Relaxed crystal structures

Sr6N3HI2 (P-3m1), relaxed in r2SCAN+rVV10:
{"group": "P-3m1", "cell": {"a": 3.937, "c": 21.611}, "sites": [["Sr", "2c", 0, 0, 0.2978], ["Sr", "2d", "1/3", "2/3", 0.0612], ["Sr", "2d", "1/3", "2/3", 0.5797], ["N", "1a", 0, 0, 0], ["N", "2d", "1/3", "2/3", 0.359], ["H", "1b", 0, 0, 0.5], ["I", "2d", "1/3", "2/3", 0.8205]]}

BaSr3H4I4 (P4mm), relaxed in r2SCAN+rVV10:
{"group": "P4mm", "cell": {"a": 6.291, "c": 7.927}, "sites": [["Ba", "1a", 0, 0, 0.185], ["Sr", "1b", 0.5, 0.5, 0.1767], ["Sr", "2c", 0.5, 0, 0.8546], ["H", "4d", 0.2586, 0.2586, 0.0135], ["I", "2c", 0.5, 0, 0.3608], ["I", "1a", 0, 0, 0.6881], ["I", "1b", 0.5, 0.5, 0.6761]]}

BaSr3H4I4 (P4mm), relaxed in r2SCAN:
{"group": "P4mm", "cell": {"a": 6.238, "c": 8.541}, "sites": [["Ba", "1a", 0, 0, 0.185], ["Sr", "1b", 0.5, 0.5, 0.1745], ["Sr", "2c", 0.5, 0, 0.8702], ["H", "4d", 0.2582, 0.2582, 0.0208], ["I", "2c", 0.5, 0, 0.358], ["I", "1a", 0, 0, 0.7048], ["I", "1b", 0.5, 0.5, 0.6953]]}

BaSr3H4I4 (Pmm2), relaxed in r2SCAN+rVV10:
{"group": "Pmm2", "cell": {"a": 4.421, "b": 8.864, "c": 8.046}, "sites": [["Ba", "1a", 0, 0, 0.187], ["Sr", "1b", 0, 0.5, 0.1548], ["Sr", "2h", 0.5, 0.2503, 0.8468], ["H", "1c", 0.5, 0, 0.0034], ["H", "1d", 0.5, 0.5, 0.004], ["H", "2g", 0, 0.254, 0.0042], ["I", "2h", 0.5, 0.2656, 0.3486], ["I", "1a", 0, 0, 0.6686], ["I", "1b", 0, 0.5, 0.6793]]}

Sr4H4I3Br (Pmm2), relaxed in r2SCAN+rVV10:
{"group": "Pmm2", "cell": {"a": 4.291, "b": 8.589, "c": 8.009}, "sites": [["Sr", "1a", 0, 0, 0.158], ["Sr", "1b", 0, 0.5, 0.1643], ["Sr", "2h", 0.5, 0.2446, 0.834], ["H", "1c", 0.5, 0, 0.0024], ["H", "1d", 0.5, 0.5, 0.003], ["H", "2g", 0, 0.2513, 0.0026], ["I", "2h", 0.5, 0.2435, 0.3513], ["Br", "1a", 0, 0, 0.6941], ["I", "1b", 0, 0.5, 0.6644]]}

Sr4H4I3Cl (Pmm2), relaxed in r2SCAN+rVV10:
{"group": "Pmm2", "cell": {"a": 4.264, "b": 8.557, "c": 7.928}, "sites": [["Sr", "1a", 0, 0, 0.158], ["Sr", "1b", 0, 0.5, 0.1679], ["Sr", "2h", 0.5, 0.2402, 0.8303], ["H", "1c", 0.5, 0, 0.0051], ["H", "1d", 0.5, 0.5, 0.0056], ["H", "2g", 0, 0.2521, 0.005], ["I", "2h", 0.5, 0.2396, 0.3606], ["Cl", "1a", 0, 0, 0.7181], ["I", "1b", 0, 0.5, 0.6661]]}

Sr4H4I3Br (P4mm), relaxed in r2SCAN+rVV10:
{"group": "P4mm", "cell": {"a": 6.056, "c": 8.101}, "sites": [["Sr", "1a", 0, 0, 0.158], ["Sr", "1b", 0.5, 0.5, 0.1641], ["Sr", "2c", 0.5, 0, 0.8373], ["H", "4d", 0.2519, 0.2519, 0.0037], ["I", "2c", 0.5, 0, 0.35], ["Br", "1a", 0, 0, 0.6982], ["I", "1b", 0.5, 0.5, 0.6652]]}

KSr3H3I4 (Pmm2), relaxed in r2SCAN+rVV10:
{"group": "Pmm2", "cell": {"a": 4.37, "b": 9.917, "c": 7.302}, "sites": [["K", "1a", 0, 0, 0.225], ["Sr", "1b", 0, 0.5, 0.1443], ["Sr", "2h", 0.5, 0.2813, 0.8079], ["H", "1d", 0.5, 0.5, -0.0267], ["H", "2g", 0, 0.3034, 0.9498], ["I", "2h", 0.5, 0.2485, 0.3043], ["I", "1a", 0, 0, 0.7372], ["I", "1b", 0, 0.5, 0.6036]]}

Sr4H4I3Br (P4mm), relaxed in r2SCAN+rVV10:
{"group": "P4mm", "cell": {"a": 4.275, "c": 16.239}, "sites": [["H", "2c", 0.5, 0, 0], ["Sr", "1a", 0, 0, 0.0786], ["I", "1b", 0.5, 0.5, 0.1741], ["I", "1a", 0, 0, 0.3499], ["Sr", "1b", 0.5, 0.5, 0.4397], ["H", "2c", 0.5, 0, 0.5224], ["Sr", "1a", 0, 0, 0.6018], ["I", "1b", 0.5, 0.5, 0.6939], ["Br", "1a", 0, 0, 0.8478], ["Sr", "1b", 0.5, 0.5, 0.9168]]}

Sr4H4I3Br (P3m1), relaxed in r2SCAN+rVV10:
{"group": "P3m1", "cell": {"a": 4.413, "c": 20.854}, "sites": [["Sr", "1b", "1/3", "2/3", 0.0672], ["Sr", "1c", "2/3", "1/3", 0.9083], ["H", "1b", "1/3", "2/3", 0.9488], ["H", "1c", "2/3", "1/3", 0.0272], ["I", "1a", 0, 0, 0.1617], ["Br", "1a", 0, 0, 0.8313], ["Sr", "1c", "2/3", "1/3", 0.5808], ["Sr", "1a", 0, 0, 0.4217], ["H", "1c", "2/3", "1/3", 0.4619], ["H", "1a", 0, 0, 0.5409], ["I", "1b", "1/3", "2/3", 0.3274], ["I", "1b", "1/3", "2/3", 0.6753]]}

Sr2H2IBr (P4/nmm), relaxed in r2SCAN+rVV10:
{"group": "P4/nmm", "origin": 2, "cell": {"a": 4.249, "c": 15.759}, "sites": [["Sr", "2c", 0.25, 0.25, 0.1415], ["Sr", "2c", 0.25, 0.25, 0.6895], ["H", "4f", 0.75, 0.25, 0.2267], ["I", "2c", 0.25, 0.25, 0.4075], ["Br", "2c", 0.25, 0.25, 0.9308]]}

Sr2H2IBr (P4/nmm), relaxed in r2SCAN+rVV10:
{"group": "P4/nmm", "origin": 2, "cell": {"a": 4.252, "c": 15.611}, "sites": [["Sr", "2c", 0.25, 0.25, 0.0852], ["Sr", "2c", 0.25, 0.25, 0.585], ["H", "2a", 0.75, 0.25, 0], ["H", "2b", 0.75, 0.25, 0.5], ["I", "2c", 0.25, 0.25, 0.8207], ["Br", "2c", 0.25, 0.25, 0.3391]]}

Sr2H2IBr (P21/m), relaxed in r2SCAN+rVV10:
{"group": "P2_1/m", "cell": {"a": 8.545, "b": 4.263, "c": 7.75, "beta": 90.55}, "sites": [["Sr", "2e", 0.8829, 0.25, 0.171], ["Sr", "2e", 0.3705, 0.25, 0.1715], ["H", "2e", 0.6253, 0.25, 0.0005], ["H", "2e", 0.1253, 0.25, -0.0008], ["Br", "2e", 0.8781, 0.25, 0.6734], ["I", "2e", 0.3666, 0.25, 0.6478]]}
